Relaxed structures from a DFT study of Sc substituting for Al at the metastable form of the coincidence interface of Al3Sc(111) with N-terminated wurtzite AlN(000-1)

They can include metastable forms and reference structures, such as a clean host or a free molecule. Learned potentials proposed many of the starting structures, and made any amorphous part.

A periodic cell (Al132N52Sc28), relaxed in r2SCAN with the first 42 atoms held:
212
Lattice="11.5584 0 0 -5.7792 10.0099 0 0.3894 -1.8111 26.6901" pbc="T T T"
Al 9.42 2.101 21.526
N 1.853 -0.724 21.648
N 4.977 0.054 21.647
N 8.051 0.807 21.589
N -0.331 1.564 21.59
N 5.889 3.166 21.634
N -2.583 3.933 21.593
N 0.543 4.616 21.643
N 3.635 5.432 21.63
N -1.694 6.969 21.648
N 4.478 8.525 21.636
N 2.796 2.352 21.708
N 6.724 6.248 21.71
N 1.389 7.705 21.703
Al 0.049 -0.235 22.244
Al 3.196 0.533 22.243
Al 6.301 1.373 22.24
Al -1.216 5.163 22.246
Al 1.875 5.885 22.248
Al 4.902 6.737 22.244
Al -3.457 7.501 22.243
Al -0.384 8.271 22.239
Al 8.496 -0.977 22.255
Al 0.986 2.839 22.268
Al 4.128 3.683 22.251
Al 7.207 4.435 22.262
Al 2.168 -0.406 24.785
Al 5.074 -0.422 24.788
Al 5.026 4.549 24.825
Al 2.16 4.64 24.823
Al -2.169 7.077 24.792
Al 3.672 7.075 24.819
Al 8.001 -0.41 24.886
Al 10.89 -0.394 24.856
Al 6.504 2.029 24.861
Al 0.692 2.117 24.888
Sc 3.564 2.085 24.885
Al 7.94 4.536 24.891
Al -0.761 4.61 24.861
Sc 6.538 7.043 24.883
Sc 0.753 7.132 24.888
Sc 9.395 2.08 24.975
Al 3.231 2.212 0.533
Al 1.77 4.744 0.539
Al 4.669 4.708 0.519
Al 0.324 7.232 0.517
Al 6.101 7.202 0.535
Al -3.994 9.736 0.531
Al -1.121 9.728 0.529
Al 1.808 9.724 0.532
Al 4.685 9.733 0.514
Sc 0.362 2.244 0.571
Sc 6.122 2.186 0.569
Al 9.025 2.21 0.567
Al -1.114 4.745 0.573
Al 7.54 4.707 0.57
Sc -2.587 7.235 0.574
Sc 3.227 7.224 0.573
Sc 3.224 0.546 2.905
Al 6.115 0.54 2.909
Sc 9.011 0.535 2.9
Al 0.34 0.552 2.911
Al 4.668 3.043 2.915
Al 7.56 3.044 2.924
Al -1.106 3.055 2.926
Al 1.787 3.058 2.91
Sc 6.101 5.547 2.913
Al -2.564 5.557 2.932
Sc 0.336 5.565 2.911
Al 3.222 5.554 2.923
Al 4.668 8.046 2.915
Al -4.008 8.052 2.912
Al -1.119 8.056 2.912
Al 1.785 8.051 2.915
Al 1.777 1.376 5.262
Al 4.673 1.369 5.276
Al 7.558 1.37 5.261
Al 10.442 1.374 5.265
Al 0.338 3.897 5.276
Sc 3.226 3.874 5.286
Al 6.108 3.888 5.287
Sc 8.996 3.892 5.304
Al -1.116 6.384 5.292
Al 1.775 6.378 5.304
Al 4.666 6.375 5.303
Al 7.541 6.381 5.296
Al -2.57 8.873 5.274
Sc 0.327 8.869 5.257
Al 3.222 8.868 5.275
Sc 6.108 8.879 5.266
Al 4.606 -0.302 7.637
Al 7.518 -0.314 7.597
Al 10.456 -0.278 7.624
Al 1.801 -0.247 7.635
Sc 0.347 2.247 7.589
Sc 6.16 2.207 7.611
Al 9.011 2.224 7.622
Al 3.261 2.154 7.682
Al -1.113 4.722 7.685
Al 1.806 4.705 7.682
Al 4.689 4.691 7.681
Al 7.561 4.724 7.716
Sc -2.595 7.201 7.665
Al 0.299 7.21 7.682
Sc 3.218 7.219 7.696
Al 6.107 7.245 7.692
Al 5.934 0.321 9.83
Sc 8.904 0.509 9.913
Al 0.378 0.683 9.907
Al -1.113 3.036 9.93
Al 4.702 2.798 9.999
Al 1.982 2.957 9.995
Al 3.255 5.515 10.032
Al -4.052 8.348 10.029
Al 7.652 3.048 10.107
Al -2.563 5.543 10.107
Sc 0.36 5.459 10.11
Sc 6.116 5.609 10.126
Al 1.654 8.027 10.105
Al -1.284 8.055 10.073
Al 4.635 8.129 10.055
Sc 3.253 0.456 11.958
Sc 0.051 -0.543 12.32
Sc 6.33 1.539 12.276
Al 0.703 2.713 12.339
Sc 3.638 3.862 12.296
Al -3.413 7.255 12.323
Sc 9.432 2.094 12.401
Al 7.515 4.478 12.44
Al 1.847 6.251 12.421
Al 4.67 6.661 12.419
Al -0.104 8.47 12.394
Al 2.806 9.035 12.444
Al -1.302 4.993 12.451
N 3.193 0.551 14.163
N 0.983 2.881 14.307
N 4.061 3.657 14.34
N -3.463 7.46 14.258
N -0.353 8.251 14.303
N 8.514 -0.964 14.421
N 0.084 -0.237 14.393
N 6.319 1.383 14.373
N 7.192 4.432 14.368
N -1.222 5.187 14.377
N 1.848 5.981 14.35
N 4.954 6.732 14.356
N 9.421 2.086 14.475
Al 1.896 -0.732 14.808
Al 4.964 0.067 14.784
Al 2.752 2.323 14.816
Al 6.733 6.22 14.847
Al -1.677 6.979 14.844
Al 8.072 0.824 14.934
Al -0.343 1.574 14.882
Al 5.841 3.174 14.879
Al -2.58 3.902 14.886
Al 0.549 4.672 14.859
Al 3.623 5.458 14.887
Al 1.407 7.762 14.897
Al 4.506 8.513 14.905
N 1.888 -0.732 16.726
N 4.959 0.05 16.718
N 2.759 2.335 16.728
N 8.079 0.823 16.848
N -0.348 1.589 16.813
N 5.854 3.154 16.776
N -2.583 3.907 16.819
N 0.544 4.66 16.766
N 3.629 5.443 16.784
N 6.747 6.232 16.753
N -1.698 6.988 16.75
N 1.397 7.744 16.786
N 4.518 8.51 16.798
Al 8.516 -0.998 17.312
Al 0.102 -0.232 17.271
Al 3.198 0.554 17.293
Al 6.273 1.345 17.277
Al 9.426 2.108 17.323
Al 1.003 2.87 17.293
Al 4.071 3.638 17.292
Al 7.182 4.441 17.295
Al -1.23 5.197 17.285
Al 1.853 5.953 17.317
Al 4.973 6.72 17.315
Al -3.47 7.491 17.3
Al -0.374 8.274 17.298
N 8.502 -1.014 19.208
N 0.098 -0.243 19.178
N 3.19 0.559 19.201
N 6.265 1.343 19.182
N 1.02 2.867 19.194
N 4.081 3.639 19.199
N 7.176 4.454 19.197
N -1.224 5.206 19.186
N 1.855 5.944 19.214
N 4.967 6.721 19.214
N -3.473 7.488 19.207
N -0.367 8.271 19.206
N 9.423 2.104 19.335
Al 1.867 -0.733 19.747
Al 4.959 0.051 19.748
Al 8.001 0.754 19.675
Al -0.258 1.55 19.679
Al 5.861 3.15 19.739
Al -2.604 4.004 19.681
Al 0.541 4.651 19.75
Al 3.635 5.433 19.74
Al -1.691 6.988 19.747
Al 4.511 8.513 19.741
Al 2.784 2.356 19.777
Al 6.732 6.237 19.779
Al 1.395 7.719 19.773

A periodic cell (Al132N52Sc28), relaxed in r2SCAN with the first 42 atoms held:
212
Lattice="11.5584 0 0 -5.7792 10.0099 0 0.3894 -1.8111 26.6901" pbc="T T T"
Al 9.42 2.101 21.526
N 1.853 -0.724 21.648
N 4.977 0.054 21.647
N 8.051 0.807 21.589
N -0.331 1.564 21.59
N 5.889 3.166 21.634
N -2.583 3.933 21.593
N 0.543 4.616 21.643
N 3.635 5.432 21.63
N -1.694 6.969 21.648
N 4.478 8.525 21.636
N 2.796 2.352 21.708
N 6.724 6.248 21.71
N 1.389 7.705 21.703
Al 0.049 -0.235 22.244
Al 3.196 0.533 22.243
Al 6.301 1.373 22.24
Al -1.216 5.163 22.246
Al 1.875 5.885 22.248
Al 4.902 6.737 22.244
Al -3.457 7.501 22.243
Al -0.384 8.271 22.239
Al 8.496 -0.977 22.255
Al 0.986 2.839 22.268
Al 4.128 3.683 22.251
Al 7.207 4.435 22.262
Al 2.168 -0.406 24.785
Al 5.074 -0.422 24.788
Al 5.026 4.549 24.825
Al 2.16 4.64 24.823
Al -2.169 7.077 24.792
Al 3.672 7.075 24.819
Al 8.001 -0.41 24.886
Al 10.89 -0.394 24.856
Al 6.504 2.029 24.861
Al 0.692 2.117 24.888
Sc 3.564 2.085 24.885
Al 7.94 4.536 24.891
Al -0.761 4.61 24.861
Sc 6.538 7.043 24.883
Sc 0.753 7.132 24.888
Sc 9.395 2.08 24.975
Al 3.238 2.212 0.534
Al 1.777 4.743 0.54
Al 4.675 4.706 0.52
Al 0.33 7.232 0.519
Al 6.107 7.201 0.536
Al -3.987 9.735 0.532
Al -1.115 9.726 0.533
Al 1.814 9.724 0.534
Al 4.692 9.731 0.516
Sc 0.369 2.242 0.574
Sc 6.129 2.185 0.574
Al 9.032 2.21 0.57
Al -1.106 4.744 0.573
Al 7.546 4.706 0.571
Sc -2.58 7.234 0.577
Sc 3.232 7.224 0.574
Al 0.353 0.548 2.913
Sc 3.236 0.544 2.908
Al 6.126 0.539 2.919
Sc 9.023 0.537 2.904
Al 4.681 3.037 2.925
Al 7.57 3.041 2.933
Al -1.095 3.051 2.93
Al 1.798 3.054 2.914
Al 3.233 5.55 2.923
Sc 6.114 5.542 2.916
Al -2.551 5.553 2.935
Sc 0.346 5.561 2.913
Al -3.994 8.05 2.915
Al 4.678 8.043 2.915
Al -1.106 8.056 2.919
Al 1.795 8.051 2.921
Al 1.795 1.37 5.275
Al 4.693 1.367 5.296
Al 7.572 1.367 5.282
Al 10.463 1.371 5.271
Al 0.359 3.893 5.284
Sc 3.243 3.867 5.29
Al 6.124 3.881 5.307
Sc 9.016 3.885 5.304
Al -1.099 6.383 5.296
Al 1.791 6.376 5.295
Al 4.684 6.366 5.292
Al 7.557 6.379 5.297
Al -2.546 8.876 5.285
Sc 0.341 8.872 5.277
Al 3.239 8.873 5.274
Sc 6.125 8.871 5.261
Al 1.826 -0.256 7.621
Al 7.554 -0.326 7.624
Al 10.489 -0.284 7.622
Al 9.042 2.231 7.625
Sc 0.352 2.252 7.615
Sc 3.26 7.199 7.647
Al 4.64 -0.31 7.698
Al 3.281 2.139 7.691
Sc 6.19 2.182 7.671
Al -1.09 4.728 7.688
Al 1.824 4.699 7.673
Al 4.703 4.674 7.69
Al 7.568 4.722 7.706
Sc -2.574 7.193 7.668
Al 0.329 7.212 7.672
Al 6.131 7.235 7.683
Sc 9.003 0.615 9.918
Al 0.492 0.657 9.865
Al 6.041 0.241 10.001
Al 4.703 2.763 10.024
Al 1.993 2.996 10.002
Al 3.277 5.546 10.027
Al 1.757 8.007 9.977
Al -4.043 8.315 10.006
Al -1.072 3.087 10.053
Al 7.7 3.122 10.069
Sc 0.39 5.488 10.089
Al -2.532 5.556 10.101
Sc 6.125 5.581 10.13
Al -1.27 8.041 10.062
Al 4.616 8.171 10.082
Sc 3.188 0.481 11.947
Sc 0.082 -0.514 12.305
Sc 6.357 1.7 12.29
Al 0.703 2.728 12.325
Sc 3.657 3.902 12.288
Al -3.461 7.279 12.331
Al 9.356 2.192 12.421
Al 7.528 4.503 12.429
Al -1.258 4.961 12.421
Al 1.864 6.288 12.433
Al 4.662 6.724 12.431
Al -0.064 8.368 12.383
Sc 2.758 9.153 12.429
N 3.196 0.561 14.148
N 0.945 2.873 14.275
N 4.049 3.666 14.339
N -1.235 5.179 14.347
N -3.476 7.456 14.26
N -0.395 8.265 14.3
N 0.077 -0.223 14.383
N 6.305 1.391 14.371
N 9.419 2.108 14.399
N 7.203 4.423 14.351
N 1.838 5.97 14.37
N 4.955 6.717 14.382
N 8.512 -0.93 14.498
Al 1.892 -0.726 14.792
Al 4.956 0.073 14.792
Al 2.736 2.328 14.797
Al -1.694 6.976 14.837
Al 8.071 0.872 14.942
Al -0.374 1.574 14.874
Al 5.827 3.185 14.884
Al -2.576 3.9 14.887
Al 0.535 4.67 14.853
Al 3.612 5.461 14.899
Al 6.729 6.212 14.851
Al 1.387 7.77 14.879
Al 4.517 8.51 14.906
N 1.885 -0.729 16.716
N 4.954 0.057 16.721
N 2.743 2.338 16.714
N -1.704 6.982 16.745
N -0.366 1.593 16.804
N 5.846 3.161 16.776
N -2.585 3.903 16.815
N 0.531 4.656 16.76
N 3.621 5.444 16.793
N 6.748 6.226 16.755
N 1.381 7.746 16.779
N 4.525 8.51 16.801
N 8.077 0.853 16.852
Al 8.511 -0.991 17.279
Al 0.098 -0.23 17.267
Al 3.189 0.559 17.288
Al 6.267 1.353 17.281
Al 0.991 2.871 17.29
Al 4.059 3.64 17.291
Al 7.18 4.44 17.3
Al -1.236 5.197 17.288
Al 1.842 5.957 17.309
Al 4.97 6.719 17.314
Al -3.474 7.493 17.296
Al -0.382 8.275 17.294
Al 9.423 2.115 17.355
N 8.498 -1.01 19.191
N 0.097 -0.239 19.175
N 3.185 0.562 19.198
N 6.262 1.345 19.183
N 1.015 2.867 19.191
N 4.076 3.638 19.198
N 7.175 4.453 19.199
N -1.228 5.207 19.187
N 1.849 5.946 19.21
N 4.965 6.721 19.214
N -3.476 7.49 19.204
N -0.373 8.273 19.204
N 9.422 2.107 19.343
Al 1.864 -0.731 19.747
Al 4.955 0.052 19.747
Al 7.997 0.751 19.674
Al -0.256 1.55 19.684
Al 5.856 3.151 19.741
Al -2.607 4.009 19.689
Al 0.539 4.652 19.75
Al 3.63 5.435 19.737
Al -1.694 6.99 19.747
Al 4.505 8.515 19.735
Al 2.78 2.357 19.778
Al 6.729 6.239 19.779
Al 1.393 7.723 19.767

A periodic cell (Al132N52Sc28), relaxed in r2SCAN with the first 42 atoms held:
212
Lattice="11.5584 0 0 -5.7792 10.0099 0 0.3894 -1.8111 26.6901" pbc="T T T"
Al 9.42 2.101 21.526
N 1.853 -0.724 21.648
N 4.977 0.054 21.647
N 8.051 0.807 21.589
N -0.331 1.564 21.59
N 5.889 3.166 21.634
N -2.583 3.933 21.593
N 0.543 4.616 21.643
N 3.635 5.432 21.63
N -1.694 6.969 21.648
N 4.478 8.525 21.636
N 2.796 2.352 21.708
N 6.724 6.248 21.71
N 1.389 7.705 21.703
Al 0.049 -0.235 22.244
Al 3.196 0.533 22.243
Al 6.301 1.373 22.24
Al -1.216 5.163 22.246
Al 1.875 5.885 22.248
Al 4.902 6.737 22.244
Al -3.457 7.501 22.243
Al -0.384 8.271 22.239
Al 8.496 -0.977 22.255
Al 0.986 2.839 22.268
Al 4.128 3.683 22.251
Al 7.207 4.435 22.262
Al 2.168 -0.406 24.785
Al 5.074 -0.422 24.788
Al 5.026 4.549 24.825
Al 2.16 4.64 24.823
Al -2.169 7.077 24.792
Al 3.672 7.075 24.819
Al 8.001 -0.41 24.886
Al 10.89 -0.394 24.856
Al 6.504 2.029 24.861
Al 0.692 2.117 24.888
Sc 3.564 2.085 24.885
Al 7.94 4.536 24.891
Al -0.761 4.61 24.861
Sc 6.538 7.043 24.883
Sc 0.753 7.132 24.888
Sc 9.395 2.08 24.975
Al 3.237 2.208 0.529
Al 1.775 4.742 0.535
Al 4.675 4.705 0.516
Al 0.33 7.23 0.514
Al 6.107 7.199 0.533
Al -3.988 9.733 0.53
Al -1.115 9.724 0.529
Al 1.814 9.722 0.531
Al 4.691 9.73 0.514
Sc 0.368 2.24 0.571
Sc 6.129 2.183 0.569
Al 9.032 2.206 0.566
Al -1.108 4.742 0.571
Al 7.547 4.705 0.569
Sc -2.58 7.232 0.574
Sc 3.233 7.223 0.571
Al 0.353 0.548 2.911
Sc 3.235 0.542 2.901
Al 6.126 0.536 2.91
Sc 9.022 0.533 2.902
Al -1.095 3.05 2.926
Al 4.678 3.037 2.909
Al 7.572 3.039 2.925
Al 1.795 3.052 2.905
Sc 6.113 5.54 2.91
Al -2.551 5.553 2.932
Sc 0.346 5.56 2.904
Al 3.232 5.552 2.916
Al -3.994 8.048 2.911
Al 1.795 8.048 2.913
Al 4.681 8.042 2.913
Al -1.107 8.052 2.912
Al 1.793 1.371 5.267
Al 4.683 1.363 5.279
Al 7.574 1.359 5.269
Al 10.461 1.361 5.274
Al 0.353 3.886 5.268
Sc 3.242 3.87 5.269
Al 6.121 3.88 5.285
Sc 9.009 3.875 5.301
Al -1.098 6.376 5.289
Al 1.792 6.376 5.287
Al 4.687 6.37 5.292
Al 7.56 6.377 5.293
Al -2.546 8.865 5.273
Sc 0.347 8.868 5.261
Al 3.243 8.867 5.271
Sc 6.128 8.873 5.259
Al 1.833 -0.258 7.626
Al 4.629 -0.3 7.643
Al 7.554 -0.312 7.622
Al 10.476 -0.28 7.626
Sc 6.173 2.197 7.608
Sc 0.358 2.254 7.617
Al -1.106 4.706 7.641
Al 1.834 4.699 7.639
Al 3.271 2.153 7.658
Al 9.032 2.21 7.658
Al 4.694 4.684 7.671
Al 7.559 4.724 7.693
Sc -2.554 7.186 7.687
Al 0.336 7.22 7.656
Sc 3.249 7.214 7.661
Al 6.138 7.243 7.678
Al 5.993 0.318 9.851
Al 0.459 0.641 9.864
Sc 8.967 0.55 10.006
Al 4.717 2.784 9.975
Al -1.087 3.012 10.036
Al 1.997 2.97 10.029
Sc 0.33 5.432 9.956
Al 3.261 5.534 10.029
Al 4.662 8.137 10.011
Al -4.028 8.319 10.006
Al 7.659 3.07 10.065
Al -2.558 5.52 10.111
Sc 6.132 5.603 10.114
Al -1.243 8.022 10.127
Al 1.691 8.006 10.088
Sc 3.257 0.466 11.957
Sc 11.563 -0.539 12.274
Sc 6.384 1.58 12.286
Sc 3.764 3.84 12.3
Al -3.454 7.277 12.32
Al 9.37 2.227 12.422
Al 0.725 2.951 12.368
Al 7.49 4.491 12.42
Al -1.268 4.929 12.422
Sc 1.664 6.136 12.448
Al 4.642 6.674 12.429
Al -0.06 8.636 12.405
Al 2.779 8.988 12.448
N 3.18 0.565 14.158
N -3.47 7.466 14.248
N 0.932 2.87 14.321
N 7.202 4.428 14.345
N -0.362 8.268 14.305
N 8.52 -0.946 14.419
N 0.069 -0.223 14.357
N 6.324 1.389 14.378
N 9.416 2.095 14.377
N 4.053 3.651 14.359
N -1.252 5.184 14.37
N 4.96 6.729 14.378
N 1.827 5.971 14.48
Al 1.879 -0.721 14.789
Al 4.954 0.085 14.783
Al 2.728 2.329 14.812
Al 6.735 6.219 14.846
Al -1.686 6.986 14.833
Al 8.084 0.842 14.913
Al -0.378 1.566 14.876
Al 5.84 3.175 14.88
Al -2.585 3.895 14.886
Al 0.507 4.658 14.907
Al 3.621 5.455 14.898
Al 1.398 7.791 14.918
Al 4.51 8.515 14.899
N 1.877 -0.728 16.713
N 4.951 0.06 16.717
N 2.741 2.339 16.726
N -1.702 6.991 16.745
N 8.085 0.837 16.834
N -0.372 1.586 16.806
N 5.852 3.157 16.775
N -2.589 3.895 16.814
N 0.519 4.651 16.796
N 3.636 5.441 16.799
N 6.753 6.228 16.752
N 1.391 7.767 16.802
N 4.518 8.513 16.795
Al 8.518 -0.986 17.312
Al 0.095 -0.231 17.272
Al 3.188 0.559 17.288
Al 6.274 1.349 17.27
Al 0.987 2.864 17.3
Al 4.065 3.638 17.292
Al 7.179 4.44 17.299
Al -1.247 5.2 17.294
Al 1.849 5.957 17.296
Al 4.974 6.72 17.312
Al -3.473 7.496 17.295
Al -0.383 8.283 17.299
Al 9.419 2.108 17.354
N 8.503 -1.008 19.208
N 0.096 -0.241 19.178
N 3.185 0.56 19.198
N 6.266 1.343 19.177
N 1.014 2.863 19.198
N 4.078 3.636 19.199
N 7.173 4.454 19.198
N -1.235 5.209 19.191
N 1.851 5.946 19.206
N 4.967 6.724 19.213
N -3.476 7.491 19.203
N -0.373 8.274 19.207
N 9.42 2.106 19.344
Al 1.865 -0.731 19.748
Al 4.956 0.053 19.747
Al 7.996 0.753 19.681
Al -0.258 1.548 19.686
Al 5.857 3.149 19.739
Al -2.61 4.009 19.69
Al 0.539 4.654 19.745
Al 3.631 5.435 19.734
Al -1.696 6.992 19.748
Al 4.509 8.513 19.742
Al 2.781 2.355 19.777
Al 6.729 6.24 19.779
Al 1.393 7.719 19.768

A periodic cell (Al132N52Sc28), relaxed in r2SCAN with the first 42 atoms held:
212
Lattice="11.5584 0 0 -5.7792 10.0099 0 0.3894 -1.8111 26.6901" pbc="T T T"
Al 9.42 2.101 21.526
N 1.853 -0.724 21.648
N 4.977 0.054 21.647
N 8.051 0.807 21.589
N -0.331 1.564 21.59
N 5.889 3.166 21.634
N -2.583 3.933 21.593
N 0.543 4.616 21.643
N 3.635 5.432 21.63
N -1.694 6.969 21.648
N 4.478 8.525 21.636
N 2.796 2.352 21.708
N 6.724 6.248 21.71
N 1.389 7.705 21.703
Al 0.049 -0.235 22.244
Al 3.196 0.533 22.243
Al 6.301 1.373 22.24
Al -1.216 5.163 22.246
Al 1.875 5.885 22.248
Al 4.902 6.737 22.244
Al -3.457 7.501 22.243
Al -0.384 8.271 22.239
Al 8.496 -0.977 22.255
Al 0.986 2.839 22.268
Al 4.128 3.683 22.251
Al 7.207 4.435 22.262
Al 2.168 -0.406 24.785
Al 5.074 -0.422 24.788
Al 5.026 4.549 24.825
Al 2.16 4.64 24.823
Al -2.169 7.077 24.792
Al 3.672 7.075 24.819
Al 8.001 -0.41 24.886
Al 10.89 -0.394 24.856
Al 6.504 2.029 24.861
Al 0.692 2.117 24.888
Sc 3.564 2.085 24.885
Al 7.94 4.536 24.891
Al -0.761 4.61 24.861
Sc 6.538 7.043 24.883
Sc 0.753 7.132 24.888
Sc 9.395 2.08 24.975
Al 3.22 2.269 0.532
Al 1.758 4.801 0.533
Al 4.657 4.762 0.516
Al 0.312 7.283 0.52
Al 6.09 7.255 0.537
Al -4.005 9.79 0.525
Al -1.129 9.78 0.525
Al 1.796 9.779 0.536
Al 4.675 9.787 0.516
Sc 6.112 2.24 0.567
Sc 0.351 2.3 0.577
Al 9.015 2.262 0.575
Al -1.125 4.8 0.572
Al 7.532 4.761 0.57
Sc -2.598 7.291 0.576
Sc 3.216 7.28 0.574
Sc 3.201 0.642 2.886
Al 6.099 0.639 2.905
Sc 8.996 0.634 2.909
Al 0.319 0.652 2.916
Al 4.646 3.148 2.906
Al 7.539 3.144 2.928
Al -1.127 3.156 2.936
Al 1.76 3.16 2.915
Al -2.583 5.654 2.941
Sc 0.314 5.664 2.913
Al 3.2 5.66 2.922
Sc 6.081 5.651 2.909
Al -4.027 8.149 2.917
Al 4.65 8.145 2.922
Al -1.139 8.151 2.914
Al 1.763 8.152 2.916
Al 4.64 1.534 5.224
Al 1.746 1.537 5.257
Al 7.539 1.512 5.259
Al 10.418 1.52 5.29
Al 0.299 4.049 5.294
Al 6.077 4.046 5.275
Sc 8.959 4.025 5.323
Sc 3.194 4.056 5.281
Al -1.142 6.522 5.306
Al 1.745 6.538 5.305
Al 4.645 6.526 5.324
Al 7.518 6.519 5.306
Al -2.595 9.01 5.258
Sc 0.303 9.02 5.265
Al 3.2 9.012 5.288
Sc 6.084 9.021 5.276
Al 4.606 -0.09 7.541
Al 3.182 2.45 7.53
Al 1.727 -0.095 7.587
Al 7.527 -0.116 7.593
Al 10.404 -0.106 7.63
Sc 6.069 2.403 7.557
Sc 0.295 2.429 7.663
Al 8.946 2.392 7.675
Al -1.163 4.9 7.693
Al 1.717 4.945 7.67
Al 4.635 4.891 7.747
Al 7.489 4.877 7.734
Sc -2.615 7.384 7.704
Al 0.277 7.416 7.677
Sc 3.179 7.406 7.74
Al 6.075 7.416 7.694
Al 5.989 0.66 9.703
Sc 3.178 0.949 9.758
Al 0.294 0.811 9.915
Sc 8.933 0.681 10.016
Al 1.88 3.394 9.988
Al 7.436 3.129 10.11
Al -1.184 3.245 10.09
Al -2.588 5.676 10.117
Sc 0.255 5.763 10.095
Sc 6.176 5.872 10.143
Al 4.649 8.307 10.064
Al -1.261 8.357 10.087
Al -4.01 8.476 10.089
Al 3.255 5.733 10.154
Al 1.585 8.306 10.176
Sc 4.258 3.558 11.971
Sc 0.132 -0.52 12.331
Sc 3.368 0.046 12.332
Sc 6.49 1.069 12.318
Al 0.742 2.572 12.294
Al 9.357 2.196 12.437
Al 7.38 4.396 12.443
Al -1.339 4.931 12.424
Al 1.867 6.186 12.411
Al 4.746 6.693 12.411
Al -3.463 7.215 12.374
Al 2.936 8.917 12.45
Al -0.184 8.113 12.457
N 0.985 2.788 14.232
N 4.1 3.563 14.165
N -1.225 5.093 14.348
N 1.881 5.88 14.313
N 4.957 6.642 14.344
N -3.464 7.368 14.323
N 0.097 -0.299 14.412
N 3.224 0.442 14.355
N 6.362 1.251 14.395
N 9.439 2.032 14.386
N 7.205 4.354 14.371
N -0.331 8.112 14.387
N 2.762 8.979 14.408
Al 2.784 2.277 14.766
Al 5.861 3.059 14.812
Al 0.559 4.589 14.822
Al 3.648 5.329 14.823
Al 1.882 -0.829 14.882
Al 5.024 -0.057 14.857
Al 8.13 0.757 14.931
Al -0.344 1.511 14.868
Al -2.573 3.825 14.881
Al 6.731 6.132 14.865
Al -1.682 6.873 14.88
Al 1.449 7.666 14.9
Al 4.527 8.434 14.9
N 2.771 2.303 16.695
N 5.854 3.085 16.734
N 0.552 4.6 16.735
N 3.645 5.364 16.742
N 1.883 -0.798 16.775
N 4.993 -0.024 16.762
N 8.114 0.774 16.842
N -0.345 1.544 16.797
N -2.575 3.84 16.81
N 6.745 6.165 16.764
N -1.694 6.913 16.778
N 1.43 7.677 16.788
N 4.529 8.449 16.794
Al 8.534 -1.052 17.316
Al 0.1 -0.281 17.28
Al 3.21 0.509 17.271
Al 6.297 1.293 17.272
Al 1.018 2.822 17.283
Al 4.087 3.581 17.289
Al 7.179 4.374 17.282
Al -1.219 5.131 17.289
Al 1.875 5.884 17.301
Al 4.971 6.655 17.306
Al -3.469 7.424 17.32
Al -0.352 8.199 17.308
Al 9.441 2.06 17.352
N 8.508 -1.043 19.209
N 0.095 -0.268 19.183
N 3.196 0.535 19.19
N 6.28 1.316 19.178
N 1.027 2.835 19.185
N 4.091 3.607 19.194
N 7.179 4.417 19.187
N -1.215 5.167 19.186
N 1.864 5.905 19.202
N 4.965 6.687 19.208
N -3.47 7.45 19.22
N -0.356 8.231 19.212
N 9.43 2.078 19.341
Al 1.872 -0.757 19.742
Al 4.966 0.023 19.74
Al 8.008 0.726 19.682
Al -0.25 1.525 19.688
Al 5.868 3.12 19.742
Al -2.604 3.982 19.683
Al 3.64 5.402 19.742
Al -1.685 6.956 19.749
Al 4.514 8.484 19.744
Al 2.791 2.327 19.776
Al 0.549 4.62 19.752
Al 6.731 6.205 19.778
Al 1.403 7.686 19.773
